Relaxed point defects in CaIn2Se4 (R-3m)

Each is one defect in a periodic cell, named by the atoms that it adds and removes. Nearby atoms may have rearranged, and its site needn't be the most stable one. Unless it was free, the lattice is the bulk crystal's, which may come from another functional.

In in place of one Se atom (Ca7In15Se27, charge -3), loosely relaxed in r2SCAN+rVV10:
49
Lattice="-10.4391 3.6162 0 -2.0878 10.8487 0 0 -4.8216 -13.4939" pbc="T T T"
Ca -6.336 -1.235 -13.4
Ca -8.334 2.36 -13.385
Ca -6.265 6.044 -13.376
Ca -2.133 6.018 -13.228
Se -4.162 0.012 -12.059
Se -10.484 3.599 -11.998
Se -6.164 3.565 -11.968
Se -8.479 7.143 -11.956
Se -2.106 3.479 -11.881
Se -2.169 -3.475 -11.838
Se -8.332 -0.006 -11.768
In -4.11 0.028 -9.557
In -10.364 3.6 -9.484
In -6.208 3.655 -9.461
In -8.355 7.196 -9.448
In -2.072 3.755 -9.297
In -3.967 7.232 -9.27
In -8.399 -0.128 -9.189
Se -8.267 2.475 -8.351
Se -6.301 6.036 -8.35
Se -8.141 9.577 -8.355
Se -2.066 -1.027 -8.332
Se -4.246 2.328 -8.332
Se -10.368 5.934 -8.317
In -2.079 6 -7.641
Se -4.205 -0.023 -5.184
Se -2.133 3.328 -5.201
Se -10.412 3.56 -5.18
Se -6.273 3.745 -5.172
Se -8.496 7.254 -5.15
Se -4.454 7.429 -5.209
Se -10.174 11.049 -5.183
In -2.098 6.052 -4.699
In -4.266 2.375 -4.041
In -8.295 2.495 -3.973
In -10.502 5.938 -3.985
In -6.368 6.133 -4.008
In -8.335 9.65 -3.982
In -4.202 9.72 -3.997
Se -2.093 5.993 -2.048
Se -4.284 2.374 -1.548
Se -8.439 2.463 -1.492
Se -10.389 5.932 -1.5
Se -6.297 5.992 -1.528
Se -8.313 9.592 -1.501
Se -4.17 9.735 -1.511
Ca -2.103 3.639 -0.161
Ca -4.077 7.211 -0.165
Ca -10.555 10.787 -0.136

In in place of one Se atom (Ca7In15Se27, charge +2, atomic moments summing to 0.6 μB), loosely relaxed in r2SCAN+rVV10:
49
Lattice="-10.4391 3.6162 0 -2.0878 10.8487 0 0 -4.8216 -13.4939" pbc="T T T"
Ca -2.144 -1.26 -13.377
Ca -4.503 2.487 -13.038
Ca -10.108 6.009 -13.029
Se -8.324 -0.031 -11.956
Se -2.068 3.56 -12.017
Se -4.228 -0.027 -11.904
Se -10.47 3.481 -11.9
Se -4.158 7.142 -11.931
Se -6.607 3.789 -11.815
Se -8.063 7.402 -11.826
In -8.325 -0.018 -9.455
In -2.072 3.623 -9.474
In -4.179 -0.036 -9.4
In -10.429 3.57 -9.4
In -4.181 7.202 -9.428
In -6.298 3.628 -9.334
In -8.302 7.234 -9.34
Se -2.094 -1.24 -8.288
Se -8.368 2.36 -8.252
Se -4.161 2.411 -8.337
Se -10.44 6.011 -8.331
Se -2.071 6.012 -8.323
Se -6.237 6.024 -8.203
Se -8.356 9.649 -8.246
Se -4.264 7.29 -5.384
Se -10.344 10.906 -5.382
Se -2.083 3.685 -5.262
Se -4.194 0.067 -5.22
Se -10.434 3.673 -5.243
Se -6.246 3.697 -5.219
Se -8.362 7.29 -5.208
In -8.323 2.425 -4.218
In -2.088 6.143 -4.246
In -4.199 9.659 -4.232
In -4.156 2.484 -4.107
In -10.456 6.089 -4.103
In -6.266 6.114 -4.083
In -8.376 9.704 -4.078
In -2.073 7.435 -1.721
Se -4.038 9.393 -1.675
Se -10.546 13.006 -1.663
Se -4.144 2.435 -1.61
Se -10.553 6.061 -1.607
Se -6.127 6.051 -1.578
Se -8.442 9.652 -1.569
Ca -6.286 3.604 -0.07
Ca -8.39 7.168 -0.083
Ca -6.217 10.84 -0.088
Ca -10.415 3.653 -0.015

In in place of one Se atom (Ca7In15Se27, charge -2, atomic moments summing to 0.6 μB), loosely relaxed in r2SCAN+rVV10:
49
Lattice="-10.4391 3.6162 0 -2.0878 10.8487 0 0 -4.8216 -13.4939" pbc="T T T"
Ca -6.257 -1.224 -13.458
Ca -8.33 2.398 -13.42
Ca -6.225 6.032 -13.447
Ca -12.503 9.65 -13.424
Se -4.147 0.003 -11.984
Se -2.08 3.559 -11.981
Se -8.295 -0.001 -11.894
Se -10.437 3.628 -11.94
Se -6.219 3.614 -11.916
Se -8.355 7.204 -11.936
Se -4.178 7.273 -11.898
In -4.112 -0.065 -9.483
In -2.228 3.935 -9.467
In -8.478 -0.25 -9.35
In -6.31 3.535 -9.407
In -10.451 3.604 -9.425
In -4.086 6.925 -9.374
In -8.413 7.189 -9.427
Se -2.067 -1.277 -8.356
Se -4.203 2.328 -8.367
Se -10.538 6.036 -8.376
Se -8.383 2.367 -8.34
Se -6.389 5.947 -8.31
Se -8.219 9.574 -8.328
In -2.068 6.104 -7.466
Se -4.187 0.027 -5.24
Se -10.444 3.643 -5.225
Se -2.112 3.641 -5.223
Se -6.273 3.699 -5.22
Se -8.408 7.282 -5.202
Se -4.258 7.306 -5.184
Se -10.358 10.933 -5.148
In -2.097 6.098 -4.154
In -4.217 2.433 -4.075
In -8.337 2.502 -4.051
In -10.475 6.039 -4.056
In -4.205 9.713 -4.061
In -6.332 6.096 -4.031
In -8.317 9.673 -4.021
Se -2.076 6.023 -1.657
Se -8.346 2.433 -1.57
Se -4.173 2.402 -1.584
Se -10.396 6.02 -1.569
Se -4.146 9.68 -1.578
Se -6.282 6.007 -1.55
Se -8.298 9.622 -1.54
Ca -2.062 3.614 -0.019
Ca -4.161 7.239 -0.035
Ca -10.433 10.843 -0.026

In in place of one Ca atom (Ca15In33Se64, charge +1), relaxed in r2SCAN+rVV10:
112
Lattice="8.3513 -4.8216 -13.4939 0 9.6433 -13.4939 8.3513 4.8216 13.4939" pbc="T T T"
In 8.357 2.43 -22.98
In 6.28 6.02 -22.976
In 10.428 6.022 -22.978
Se 8.357 4.823 -21.821
Se 8.347 2.419 -18.722
Se 6.269 6.027 -18.723
Se 10.433 6.025 -18.722
In 8.351 4.823 -17.557
Se 6.275 1.202 -15.08
Se 10.426 1.216 -15.08
Se 4.194 4.835 -15.081
Se 8.356 4.821 -15.073
Se 12.53 4.837 -15.081
Se 6.258 8.433 -15.081
Se 10.444 8.422 -15.08
Se 8.348 -2.502 -14.981
Se 2.009 8.499 -14.984
Se 14.704 8.486 -14.981
Ca 10.449 -1.165 -13.493
Ca 4.177 2.414 -13.495
Ca 8.346 2.418 -13.488
Ca 2.122 6.007 -13.495
Ca 6.278 6.029 -13.489
Ca 10.437 6.018 -13.488
Ca 12.491 9.634 -13.493
Se 8.337 -0.01 -11.927
Se 6.255 3.619 -11.914
Se 10.442 3.606 -11.914
Se 8.36 7.241 -11.914
Se 12.541 7.226 -11.928
Se 4.18 7.251 -11.929
In 4.165 0.004 -9.422
In 8.351 0.011 -9.441
In 12.542 0.005 -9.421
In 2.088 3.609 -9.424
In 6.265 3.618 -9.43
In 10.444 3.616 -9.43
In 14.624 3.608 -9.424
In 4.19 7.233 -9.443
In 8.356 7.237 -9.43
In 12.524 7.228 -9.442
In 6.275 10.862 -9.423
In 10.434 10.859 -9.422
Se 6.267 -1.228 -8.316
Se 10.439 -1.226 -8.319
Se 4.179 2.412 -8.272
Se 8.355 2.409 -8.283
Se 12.535 2.413 -8.272
Se 2.076 6.044 -8.319
Se 6.266 6.031 -8.282
Se 10.448 6.029 -8.282
Se 14.642 6.042 -8.319
Se 8.355 9.646 -8.271
Se 4.159 9.657 -8.318
Se 12.552 9.653 -8.317
Se 4.155 -0.004 -5.18
Se 8.351 0.001 -5.225
Se 12.546 -0.009 -5.179
Se 2.065 3.608 -5.179
Se 6.259 3.619 -5.214
Se 10.439 3.616 -5.213
Se 14.628 3.604 -5.178
Se 4.172 7.236 -5.224
Se 8.35 7.239 -5.213
Se 12.526 7.236 -5.225
Se 6.267 10.874 -5.178
Se 10.439 10.875 -5.181
In 6.272 -1.212 -4.075
In 10.431 -1.215 -4.073
In 4.182 2.42 -4.055
In 8.349 2.41 -4.066
In 12.516 2.415 -4.053
In 2.081 6.042 -4.073
In 6.261 6.031 -4.066
In 10.44 6.029 -4.066
In 14.617 6.039 -4.073
In 4.165 9.643 -4.074
In 8.354 9.637 -4.054
In 12.54 9.644 -4.074
Se 4.164 2.423 -1.569
Se 8.345 2.406 -1.582
Se 12.526 2.398 -1.567
Se 6.264 6.042 -1.582
Se 10.45 6.029 -1.582
Se 8.369 9.659 -1.569
In 0.003 0.005 -0.004
Ca 4.217 0.015 -0.003
Ca 8.354 0.002 -0.001
Ca 6.269 3.631 -0.008
Ca 10.427 3.618 -0.007
Ca 14.584 3.643 -0.001
Ca 4.178 7.236 -0.001
Ca 8.36 7.231 -0.008
Ca 6.258 10.816 -0.003
Se 2.005 1.164 1.483
Se 14.699 1.151 1.486
Se 8.359 12.155 1.482
Se 6.264 1.227 1.584
Se 10.449 1.215 1.585
Se 4.178 4.813 1.585
Se 8.35 4.828 1.577
Se 12.511 4.814 1.585
Se 6.28 8.435 1.583
Se 10.43 8.448 1.583
In 8.355 4.825 4.061
Se 6.273 3.623 5.227
Se 10.437 3.62 5.227
Se 8.357 7.229 5.226
Se 8.35 4.826 8.323
In 6.279 3.626 9.48
In 10.427 3.628 9.478
In 8.349 7.219 9.48

One In vacancy (Ca16In31Se64, charge -3), relaxed in r2SCAN+rVV10:
111
Lattice="8.3513 -4.8216 -13.4939 0 9.6433 -13.4939 8.3513 4.8216 13.4939" pbc="T T T"
In 8.351 2.424 -22.907
In 6.266 6.03 -22.91
In 10.432 6.026 -22.909
Se 8.349 4.827 -21.753
Se 8.349 2.361 -18.824
Se 6.211 6.048 -18.823
Se 10.46 6.039 -18.813
Se 8.354 4.824 -15.263
Se 8.347 -2.429 -15.085
Se 6.234 1.167 -15.113
Se 10.463 1.156 -15.108
Se 4.121 4.829 -15.107
Se 12.578 4.821 -15.108
Se 14.628 8.448 -15.083
Se 2.068 8.451 -15.084
Se 6.239 8.485 -15.111
Se 10.465 8.486 -15.107
Ca 8.35 2.553 -13.689
Ca 6.388 5.958 -13.686
Ca 10.317 5.957 -13.685
Ca 6.277 -1.187 -13.515
Ca 10.42 -1.199 -13.509
Ca 4.204 2.434 -13.544
Ca 12.491 2.427 -13.541
Ca 2.102 6.039 -13.508
Ca 14.592 6.035 -13.51
Ca 4.178 9.621 -13.513
Ca 8.349 9.61 -13.542
Ca 12.524 9.627 -13.508
Se 8.351 0.098 -11.987
Se 4.259 7.182 -11.986
Se 12.44 7.186 -11.983
Se 6.268 3.62 -11.938
Se 10.428 3.621 -11.936
Se 8.351 7.227 -11.935
In 4.181 0.012 -9.456
In 8.351 0.026 -9.51
In 12.521 0.009 -9.453
In 2.097 3.622 -9.455
In 6.27 3.623 -9.468
In 10.434 3.623 -9.466
In 14.604 3.621 -9.452
In 4.194 7.225 -9.509
In 8.352 7.228 -9.466
In 12.509 7.225 -9.507
In 6.266 10.842 -9.453
In 10.435 10.844 -9.454
Se 6.278 -1.178 -8.319
Se 10.426 -1.182 -8.319
Se 4.176 2.414 -8.297
Se 8.352 2.412 -8.297
Se 12.528 2.411 -8.293
Se 2.115 6.031 -8.32
Se 6.263 6.03 -8.298
Se 10.442 6.03 -8.296
Se 14.592 6.03 -8.317
Se 4.189 9.622 -8.318
Se 8.352 9.646 -8.295
Se 12.514 9.625 -8.319
Se 4.169 0.006 -5.199
Se 8.345 -0.025 -5.21
Se 12.514 0.004 -5.198
Se 2.09 3.608 -5.202
Se 6.254 3.61 -5.182
Se 10.435 3.614 -5.183
Se 14.598 3.614 -5.199
Se 4.147 7.235 -5.208
Se 8.341 7.234 -5.182
Se 12.536 7.248 -5.208
Se 6.254 10.836 -5.196
Se 10.418 10.841 -5.199
In 6.273 -1.363 -4.113
In 10.42 -1.367 -4.107
In 4.145 2.391 -4.062
In 8.348 2.353 -4.077
In 12.546 2.394 -4.063
In 6.208 6.049 -4.076
In 1.952 6.103 -4.109
In 10.479 6.054 -4.077
In 14.735 6.119 -4.115
In 4.019 9.698 -4.109
In 8.339 9.669 -4.06
In 12.655 9.714 -4.108
Se 4.166 2.405 -1.566
Se 8.35 2.42 -1.582
Se 12.533 2.409 -1.566
Se 6.265 6.025 -1.581
Se 10.432 6.03 -1.582
Se 8.349 9.656 -1.564
Ca 16.698 0.001 -0.003
Ca 6.255 3.614 -0.027
Ca 10.441 3.617 -0.029
Ca 8.347 7.239 -0.027
Se 2.092 1.202 1.582
Se 6.271 1.205 1.555
Se 10.424 1.208 1.554
Se 14.608 1.216 1.581
Se 4.176 4.83 1.555
Se 8.347 4.822 1.555
Se 12.518 4.836 1.552
Se 6.251 8.427 1.556
Se 10.44 8.429 1.553
Se 8.344 12.049 1.584
In 8.351 4.825 4.042
Se 6.263 3.616 5.189
Se 10.443 3.619 5.188
Se 8.353 7.238 5.188
Se 8.34 4.819 8.28
In 6.239 3.602 9.405
In 10.445 3.606 9.404
In 8.343 7.246 9.403
